Relaxed crystal structures

Mg9Nb7O24 (R3), relaxed in r2SCAN:
{"group": "R3", "cell": {"a": 10.401, "c": 14.059}, "sites": [["Mg", "3a", 0, 0, 0], ["Nb", "9b", 0.5006, 0.0037, -0.0037], ["Nb", "3a", 0, 0, 0.4972], ["Nb", "9b", 0.5008, 0.0043, 0.4955], ["Mg", "3a", 0, 0, 0.2912], ["Mg", "9b", 0.5057, 0.0106, 0.2867], ["Mg", "3a", 0, 0, 0.7952], ["Mg", "9b", 0.5027, -0.0018, 0.7859], ["O", "9b", 0.9746, 0.8121, 0.0643], ["O", "9b", 0.4803, 0.8245, 0.0645], ["O", "9b", 0.9852, 0.3229, 0.0621], ["O", "9b", 0.4864, 0.3283, 0.0638], ["O", "9b", 0.1788, 0.0158, 0.5646], ["O", "9b", 0.6794, 0.0207, 0.5638], ["O", "9b", 0.1706, 0.5183, 0.5578], ["O", "9b", 0.6781, 0.5175, 0.5657]]}

Li2NbO3 (R-3c), relaxed in r2SCAN:
{"group": "R-3c", "cell": {"a": 5.049, "c": 15.014}, "sites": [["Li", "12c", 0, 0, 0.176], ["Nb", "6b", 0, 0, 0], ["O", "18e", 0.3519, 0, 0.25]]}

Mg5Nb3O12 (R3c), relaxed in PBEsol:
{"group": "R3c", "cell": {"a": 10.371, "c": 13.993}, "sites": [["Mg", "6a", 0, 0, 0], ["Nb", "18b", 0.5016, 0.0074, -0.0047], ["Mg", "6a", 0, 0, 0.296], ["Mg", "18b", 0.5019, 0.0083, 0.2827], ["O", "18b", 0.9766, 0.8109, 0.0624], ["O", "18b", 0.4808, 0.8314, 0.057], ["O", "18b", 0.9799, 0.3204, 0.0609], ["O", "18b", 0.4866, 0.3294, 0.0651]]}

CaNbO3 (R3c), relaxed in r2SCAN:
{"group": "R3c", "cell": {"a": 5.6, "c": 13.708}, "sites": [["Ca", "6a", 0, 0, 0.275], ["Nb", "6a", 0, 0, 0.0108], ["O", "18b", 0.0898, 0.3376, 0.0912]]}

GeNbO4 (I41md), relaxed in r2SCAN:
{"group": "I4_1md", "cell": {"a": 6.407, "c": 6.215}, "sites": [["Nb", "4a", 0, 0, 0], ["Ge", "4a", 0, 0, 0.4959], ["O", "8b", 0, 0.3054, -0.0301], ["O", "8b", 0, 0.3069, 0.5104]]}
